Hexagonal BaGa4O7 from first principles

The starting structure is a guess, made by putting other elements into another crystal's structure, and relaxing or resizing it with learned potentials.

Method
We optimised the atoms and lattice with plane-wave HSE06 in our DFT code, keeping the symmetry. We then ran TPSS (VASP) on the result. For comparison we relaxed it with r2SCAN (our DFT code) and the machine-learned potential MACE-MPA-0.

Computing times, on virtual CPUs of a shared AMD EPYC server
Method | k-points | One run
HSE06 (our DFT code) | 5×5×2 | 50 s on 4 CPUs
r2SCAN (our DFT code) | 5×5×2 | 57 s on 1 CPU
TPSS (VASP) | 5×5×2 | not given
r2SCAN-L (VASP) | 5×5×2 | not given
HISS (our DFT code) | 4×4×2 | 86 s on 2 CPUs
MACE-MPA-0 | n/a | under 1 s on 1 CPU
One run is the wall time to compute the 24-atom cell from scratch, at fixed geometry with those k-points, plus any analysis of its bands, orbitals and charges, which differs between methods. Semilocal runs correct the energies, forces and stresses of HISS (our DFT code) for a coarse k-mesh, and a single run's time leaves them out.

Structure
data_BaGa4O7
_symmetry_space_group_name_H-M 'P63/m'
_symmetry_Int_Tables_number 176
_cell_length_a 5.083
_cell_length_b 5.083
_cell_length_c 13.696
_cell_angle_alpha 90
_cell_angle_beta 90
_cell_angle_gamma 120
loop_
_atom_site_label
_atom_site_fract_x
_atom_site_fract_y
_atom_site_fract_z
O1 0 0 0.25
O2 0.0079 0.3554 0.0809
Ga1 0 0 0.1151
Ga2 0.6667 0.3333 0.0069
Ba1 0.3333 0.6667 0.25

Properties
Property | HSE06 | r2SCAN | MACE-MPA-0 | TPSS
Band gap (eV) | 4.90 | 3.82 | n/a | 3.37
Formation energy (eV/atom) | −2.177 | −2.317 | −2.228 | n/a
Volume per atom (Å³) | 12.77 | 12.77 | 13.32 | n/a
Bulk modulus (GPa) | 149 | 150 | 126 | n/a
Harmonic-mean electron mass (m_e) | n/a | 0.315 | n/a | n/a
Harmonic-mean hole mass (m_e) | n/a | 1.64 | n/a | n/a
Shear modulus (GPa) | 71 | 71 | 60 | n/a
Debye temperature from elasticity (K) | 499 | 499 | 463 | n/a

Stability
At 0 K, PBEsol in our DFT code finds no imaginary vibration at the zone centre.